Relaxed crystal structures

Hf3O5(O2) (Immm), relaxed in r2SCAN+rVV10:
{"group": "Immm", "cell": {"a": 3.838, "b": 5.175, "c": 10.932}, "sites": [["Hf", "2a", 0, 0, 0], ["Hf", "4i", 0, 0, 0.3157], ["O", "2b", 0, 0.5, 0.5], ["O", "4f", 0.3093, 0.5, 0], ["O", "8l", 0, 0.2481, 0.171]]}

Hf3O5(O2) (P21/c), relaxed in r2SCAN+rVV10:
{"group": "P2_1/c", "cell": {"a": 5.047, "b": 5.236, "c": 16.086, "beta": 97.92}, "sites": [["Hf", "4e", 0.2932, 0.0331, 0.0773], ["Hf", "4e", 0.7248, 0.5218, 0.1005], ["Hf", "4e", 0.2697, 0.4413, 0.2387], ["O", "4e", 0.5355, 0.2549, 0.0062], ["O", "4e", 0.0894, 0.3525, 0.1175], ["O", "4e", 0.4428, 0.7419, 0.1627], ["O", "4e", 0.5588, 0.2257, 0.1722], ["O", "4e", 0.9041, 0.6042, 0.232], ["O", "4e", 0.8957, 0.901, 0.1011], ["O", "4e", 0.9664, 0.7716, 0.0254]]}

Hf3O5(O2) (P21/m), relaxed in r2SCAN+rVV10:
{"group": "P2_1/m", "cell": {"a": 3.905, "b": 3.353, "c": 17.129, "beta": 90.72}, "sites": [["Hf", "2e", 0.1194, 0.25, 0.235], ["Hf", "2e", 0.3753, 0.25, 0.6271], ["Hf", "2e", 0.7491, 0.25, 0.9306], ["O", "2e", 0.0281, 0.25, 0.825], ["O", "2e", 0.2422, 0.25, 0.9805], ["O", "2e", 0.3976, 0.25, 0.1293], ["O", "2e", 0.4377, 0.25, 0.4377], ["O", "2e", 0.6139, 0.25, 0.2854], ["O", "2e", 0.8188, 0.25, 0.4369], ["O", "2e", 0.8769, 0.25, 0.6772]]}

HfO2 (P21/m), relaxed in r2SCAN+rVV10:
{"group": "P2_1/m", "cell": {"a": 3.816, "b": 3.444, "c": 5.388, "beta": 103.83}, "sites": [["Hf", "2e", 0.17, 0.25, 0.7689], ["O", "2e", 0.7352, 0.25, 0.9358], ["O", "2e", 0.7631, 0.25, 0.4213]]}

HfO2 (Pnma), relaxed in r2SCAN+rVV10:
{"group": "Pnma", "cell": {"a": 10.48, "b": 3.441, "c": 3.812}, "sites": [["Hf", "4c", 0.1343, 0.25, 0.0835], ["O", "4c", 0.2176, 0.25, 0.5915], ["O", "4c", 0.9611, 0.25, 0.7894]]}

Hf3O5(O2) (C2/m), relaxed in r2SCAN+rVV10:
{"group": "C2/m", "cell": {"a": 141.954, "b": 3.408, "c": 3.852, "beta": 89.41}, "sites": [["Hf", "4i", 0.2401, 0, 0.0794], ["Hf", "4i", 0.2032, 0, 0.7492], ["Hf", "4i", 0.1664, 0, 0.4191], ["Hf", "4i", 0.1296, 0, 0.0889], ["Hf", "4i", 0.0928, 0, 0.7586], ["Hf", "4i", 0.056, 0, 0.4269], ["Hf", "4i", 0.7231, 0, 0.5905], ["Hf", "4i", 0.6863, 0, 0.2604], ["Hf", "4i", 0.6495, 0, 0.9302], ["Hf", "4i", 0.6127, 0, 0.6], ["Hf", "4i", 0.5759, 0, 0.2697], ["Hf", "4i", 0.5393, 0, 0.9354], ["O", "4i", 0.234, 0, 0.5908], ["O", "4i", 0.1972, 0, 0.2607], ["O", "4i", 0.1603, 0, 0.9305], ["O", "4i", 0.1235, 0, 0.6003], ["O", "4i", 0.0867, 0, 0.27], ["O", "4i", 0.0498, 0, 0.9372], ["O", "4i", 0.7292, 0, 0.0791], ["O", "4i", 0.6924, 0, 0.7489], ["O", "4i", 0.6556, 0, 0.4188], ["O", "4i", 0.6188, 0, 0.0886], ["O", "4i", 0.582, 0, 0.7581], ["O", "4i", 0.5454, 0, 0.4318], ["O", "4i", 0.7471, 0, 0.2125], ["O", "4i", 0.7103, 0, 0.8823], ["O", "4i", 0.6735, 0, 0.5522], ["O", "4i", 0.6367, 0, 0.222], ["O", "4i", 0.5999, 0, 0.8919], ["O", "4i", 0.5632, 0, 0.5625], ["O", "4i", 0.216, 0, 0.4574], ["O", "4i", 0.1792, 0, 0.1273], ["O", "4i", 0.1424, 0, 0.7971], ["O", "4i", 0.1056, 0, 0.4668], ["O", "4i", 0.0688, 0, 0.1354], ["O", "4i", 0.0316, 0, 0.745], ["O", "4i", 0.0315, 0, 0.1309], ["O", "4i", 0.5157, 0, 0.4417], ["O", "4i", 0.5129, 0, 0.1469], ["O", "4i", 0.0016, 0, 0.6448]]}

Hf3O5(O2) (P-1), relaxed in r2SCAN+rVV10:
{"group": "P-1", "cell": {"a": 3.421, "b": 3.83, "c": 73.002, "alpha": 88.71, "beta": 88.77, "gamma": 89.98}, "sites": [["Hf", "2i", 0.0625, 0.4374, 0.4114], ["Hf", "2i", 0.0956, 0.1325, 0.3392], ["Hf", "2i", 0.1285, 0.8239, 0.2675], ["Hf", "2i", 0.1612, 0.5147, 0.1958], ["Hf", "2i", 0.1938, 0.2052, 0.1241], ["Hf", "2i", 0.2263, 0.8956, 0.0524], ["Hf", "2i", 0.2588, 0.5859, 0.9807], ["Hf", "2i", 0.2913, 0.2763, 0.909], ["Hf", "2i", 0.3238, 0.9668, 0.8373], ["Hf", "2i", 0.3564, 0.6575, 0.7656], ["Hf", "2i", 0.3892, 0.349, 0.6939], ["Hf", "2i", 0.4221, 0.0447, 0.622], ["O", "2i", 0.062, 0.9004, 0.4486], ["O", "2i", 0.0676, 0.942, 0.4005], ["O", "2i", 0.0841, 0.8362, 0.3645], ["O", "2i", 0.1011, 0.6459, 0.3274], ["O", "2i", 0.1172, 0.5241, 0.2924], ["O", "2i", 0.1339, 0.3379, 0.2556], ["O", "2i", 0.1389, 0.9344, 0.5409], ["O", "2i", 0.1499, 0.2147, 0.2207], ["O", "2i", 0.1666, 0.0287, 0.1839], ["O", "2i", 0.1825, 0.9052, 0.149], ["O", "2i", 0.1992, 0.7192, 0.1122], ["O", "2i", 0.2151, 0.5957, 0.0773], ["O", "2i", 0.2317, 0.4096, 0.0405], ["O", "2i", 0.2375, 0.7582, 0.4892], ["O", "2i", 0.2475, 0.2861, 0.0056], ["O", "2i", 0.2641, 0.0999, 0.9687], ["O", "2i", 0.28, 0.9764, 0.9339], ["O", "2i", 0.2966, 0.7903, 0.897], ["O", "2i", 0.3125, 0.6669, 0.8622], ["O", "2i", 0.3292, 0.4808, 0.8253], ["O", "2i", 0.3451, 0.3575, 0.7905], ["O", "2i", 0.3618, 0.1716, 0.7537], ["O", "2i", 0.3778, 0.0487, 0.7188], ["O", "2i", 0.3892, 0.5372, 0.4799], ["O", "2i", 0.3946, 0.8631, 0.682], ["O", "2i", 0.4106, 0.7438, 0.6472], ["O", "2i", 0.4273, 0.5586, 0.6108], ["O", "2i", 0.4439, 0.5693, 0.5748]]}

Hf3O5(O2) (P-1), relaxed in r2SCAN+rVV10:
{"group": "P-1", "cell": {"a": 6.629, "b": 7.24, "c": 22.418, "alpha": 96, "beta": 91.99, "gamma": 63.8}, "sites": [["Hf", "2i", 0.0607, 0.8918, 0.0665], ["Hf", "2i", 0.1018, 0.348, 0.0865], ["Hf", "2i", 0.6273, 0.7903, 0.0744], ["Hf", "2i", 0.585, 0.3355, 0.0553], ["Hf", "2i", 0.7472, 0.5734, 0.2082], ["Hf", "2i", 0.7922, 0.026, 0.2276], ["Hf", "2i", 0.3108, 0.4771, 0.2168], ["Hf", "2i", 0.2731, 0.017, 0.1959], ["Hf", "2i", 0.4422, 0.2498, 0.3439], ["Hf", "2i", 0.4884, 0.7066, 0.37], ["Hf", "2i", 0.002, 0.1461, 0.3585], ["Hf", "2i", 0.955, 0.7003, 0.3432], ["O", "2i", 0.3003, 0.3122, 0.0146], ["O", "2i", 0.9831, 0.6591, 0.083], ["O", "2i", 0.3858, 0.3705, 0.1267], ["O", "2i", 0.7043, 0.0238, 0.0586], ["O", "2i", 0.39, 0.6653, 0.0415], ["O", "2i", 0.9484, 0.1886, 0.0314], ["O", "2i", 0.2973, 0.0173, 0.0997], ["O", "2i", 0.7388, 0.4946, 0.1102], ["O", "2i", -0.0084, 0.991, 0.1563], ["O", "2i", 0.6702, 0.3388, 0.2234], ["O", "2i", 0.0722, 0.064, 0.2698], ["O", "2i", 0.3891, 0.7074, 0.1996], ["O", "2i", 0.078, 0.3461, 0.1832], ["O", "2i", 0.6337, 0.8724, 0.1726], ["O", "2i", -0.0188, 0.6985, 0.2412], ["O", "2i", 0.4274, 0.1738, 0.2522], ["O", "2i", 0.6684, 0.6759, 0.2967], ["O", "2i", 0.3577, 1.0334, 0.3719], ["O", "2i", 0.7501, 0.7293, 0.4088], ["O", "2i", 0.0873, 0.3881, 0.3536], ["O", "2i", 0.768, 0.0217, 0.3224], ["O", "2i", 0.3221, 0.545, 0.312], ["O", "2i", 0.6524, 0.3724, 0.3844], ["O", "2i", 0.1216, 0.8561, 0.3896], ["O", "2i", 0.6552, 0.1122, 0.4802], ["O", "2i", 0.5623, 0.273, 0.5117], ["O", "2i", 0.0052, 0.2403, 0.4736], ["O", "2i", -0.1206, 0.3898, 0.5051]]}

Hf3O5(O2) (P-1), relaxed in r2SCAN+rVV10:
{"group": "P-1", "cell": {"a": 5.077, "b": 5.155, "c": 36.747, "alpha": 92.06, "beta": 89.56, "gamma": 91.29}, "sites": [["Hf", "2i", 0.2419, 0.049, 0.0298], ["Hf", "2i", 0.0677, 0.083, 0.1723], ["Hf", "2i", 0.8904, 0.1189, 0.3158], ["Hf", "2i", 0.6739, 0.5509, 0.0416], ["Hf", "2i", 0.5, 0.5854, 0.1839], ["Hf", "2i", 0.329, 0.6201, 0.3265], ["Hf", "2i", 0.1522, 0.4831, 0.1007], ["Hf", "2i", 0.9773, 0.5177, 0.2434], ["Hf", "2i", 0.7992, 0.5614, 0.3885], ["Hf", "2i", 0.5844, 0.9845, 0.1125], ["Hf", "2i", 0.4116, 1.0174, 0.255], ["Hf", "2i", 0.2603, 1.0508, 0.3967], ["O", "2i", 0.5526, 0.2588, 0.0029], ["O", "2i", 0.3784, 0.2915, 0.1455], ["O", "2i", 0.2037, 0.3222, 0.2898], ["O", "2i", 0.9011, 0.8406, 0.0221], ["O", "2i", 0.7295, 0.8712, 0.164], ["O", "2i", 0.5648, 0.8936, 0.3054], ["O", "2i", 0.0113, 0.3464, 0.0487], ["O", "2i", 0.8353, 0.3768, 0.1916], ["O", "2i", 0.6585, 0.4045, 0.3361], ["O", "2i", 0.3655, 0.7742, 0.068], ["O", "2i", 0.1932, 0.8086, 0.2101], ["O", "2i", 0.0381, 0.8502, 0.3511], ["O", "2i", 0.4607, 0.2602, 0.0744], ["O", "2i", 0.286, 0.2963, 0.2175], ["O", "2i", 0.111, 0.3395, 0.3647], ["O", "2i", 0.8156, 0.6881, 0.0934], ["O", "2i", 0.6463, 0.7283, 0.2351], ["O", "2i", 0.5012, 0.7921, 0.3762], ["O", "2i", 0.9245, 0.1947, 0.1203], ["O", "2i", 0.7472, 0.2361, 0.264], ["O", "2i", 0.5709, 0.2957, 0.4113], ["O", "2i", 0.2741, 0.7746, 0.1394], ["O", "2i", 0.1052, 0.8071, 0.2812], ["O", "2i", 1.0138, 0.8069, 0.4213], ["O", "2i", 0.4894, 0.9038, 0.4637], ["O", "2i", 0.5264, 0.6873, 0.4737], ["O", "2i", 1.0867, 0.3143, 0.4552], ["O", "2i", -0.047, 0.2412, 0.4802]]}

Hf3O5(O2) (P-1), relaxed in r2SCAN+rVV10:
{"group": "P-1", "cell": {"a": 3.841, "b": 3.403, "c": 36.85, "alpha": 92.36, "beta": 88.2, "gamma": 90}, "sites": [["Hf", "2i", 0.0652, 0.2671, 0.0384], ["Hf", "2i", 0.6811, 0.3305, 0.1806], ["Hf", "2i", 0.3011, 0.394, 0.3231], ["Hf", "2i", 0.5503, 0.7963, 0.1038], ["Hf", "2i", 0.166, 0.8597, 0.2461], ["Hf", "2i", 0.7848, 0.9234, 0.3891], ["O", "2i", 0.5671, 0.2776, 0.0619], ["O", "2i", 0.1831, 0.3409, 0.204], ["O", "2i", 0.8036, 0.4039, 0.3452], ["O", "2i", 0.0485, 0.7858, 0.0802], ["O", "2i", 0.6647, 0.8492, 0.2226], ["O", "2i", 0.2914, 0.914, 0.3675], ["O", "2i", 0.209, 0.7549, 0.011], ["O", "2i", 0.8242, 0.8183, 0.1532], ["O", "2i", 0.4363, 0.882, 0.2962], ["O", "2i", 0.4068, 0.3085, 0.1312], ["O", "2i", 0.0262, 0.3718, 0.2732], ["O", "2i", 0.7755, 0.4356, 0.4166], ["O", "2i", 0.2636, 0.9566, 0.4563], ["O", "2i", 0.2556, 0.7343, 0.4809]]}

Hf3O5(O2) (P21/c), relaxed in r2SCAN+rVV10:
{"group": "P2_1/c", "cell": {"a": 16.146, "b": 5.183, "c": 5.379, "beta": 98.85}, "sites": [["Hf", "4e", 0.0703, 0.0438, 0.2869], ["Hf", "4e", 0.2438, 0.5499, 0.187], ["Hf", "4e", 0.4132, 0.5502, 0.8056], ["O", "4e", 0.0155, 0.7433, 0.5245], ["O", "4e", 0.138, 0.1789, 0.6395], ["O", "4e", 0.1746, 0.6873, 0.8476], ["O", "4e", 0.2856, 0.216, 0.4234], ["O", "4e", 0.3289, 0.7111, 0.4961], ["O", "4e", 0.3699, 0.2143, 0.5706], ["O", "4e", 0.4834, 0.6879, 0.1458]]}

Hf16O31(O2) (P1), no spin, relaxed in r2SCAN+rVV10:
{"group": "P1", "cell": {"a": 5.136, "b": 10.36, "c": 10.645, "alpha": 90.14, "beta": 99.12, "gamma": 90.16}, "sites": [["Hf", "1a", 0.276, 0.021, 0.104], ["Hf", "1a", 0.2548, 0.5275, 0.0955], ["Hf", "1a", 0.2742, 0.0189, 0.6076], ["Hf", "1a", 0.278, 0.5217, 0.6066], ["Hf", "1a", 0.7445, 0.261, 0.1422], ["Hf", "1a", 0.7179, 0.7733, 0.148], ["Hf", "1a", 0.7243, 0.2723, 0.6454], ["Hf", "1a", 0.7242, 0.7709, 0.6471], ["Hf", "1a", 0.7321, 0.4875, 0.4003], ["Hf", "1a", 0.7195, 0.9817, 0.3971], ["Hf", "1a", 0.7109, 0.4772, 0.8938], ["Hf", "1a", 0.7233, 0.98, 0.8964], ["Hf", "1a", 0.2687, 0.2264, 0.3655], ["Hf", "1a", 0.2721, 0.7337, 0.3556], ["Hf", "1a", 0.2701, 0.2305, 0.8527], ["Hf", "1a", 0.2732, 0.7309, 0.854], ["O", "1a", 0.0782, 0.1639, 0.179], ["O", "1a", 0.0617, 0.6693, 0.1734], ["O", "1a", 0.0667, 0.1656, 0.6718], ["O", "1a", 0.0683, 0.6672, 0.6741], ["O", "1a", 0.9243, 0.4106, 0.0664], ["O", "1a", 0.9293, 0.9179, 0.0761], ["O", "1a", 0.9338, 0.4186, 0.5791], ["O", "1a", 0.9276, 0.9148, 0.5767], ["O", "1a", 0.9226, 0.3248, 0.3395], ["O", "1a", 0.9298, 0.8413, 0.325], ["O", "1a", 0.926, 0.3358, 0.8234], ["O", "1a", 0.9313, 0.8376, 0.8261], ["O", "1a", 0.068, 0.0807, 0.4271], ["O", "1a", 0.0687, 0.5891, 0.4268], ["O", "1a", 0.0647, 0.0883, 0.9255], ["O", "1a", 0.0548, 0.5888, 0.9203], ["O", "1a", 0.3102, 0.4054, 0.2578], ["O", "1a", 0.5638, 0.4217, 0.2122], ["O", "1a", 0.4456, 0.8881, 0.2407], ["O", "1a", 0.4456, 0.379, 0.7378], ["O", "1a", 0.4477, 0.8784, 0.7405], ["O", "1a", 0.5523, 0.1273, 0.0117], ["O", "1a", 0.5443, 0.6305, 0.0106], ["O", "1a", 0.5478, 0.1266, 0.5146], ["O", "1a", 0.5511, 0.6287, 0.5145], ["O", "1a", 0.5515, 0.1326, 0.2635], ["O", "1a", 0.5529, 0.6411, 0.2697], ["O", "1a", 0.5483, 0.1216, 0.7626], ["O", "1a", 0.5465, 0.6221, 0.7618], ["O", "1a", 0.4573, 0.3702, 0.4936], ["O", "1a", 0.4473, 0.8715, 0.4907], ["O", "1a", 0.4336, 0.3702, 0.9823], ["O", "1a", 0.4456, 0.8728, 0.9898]]}
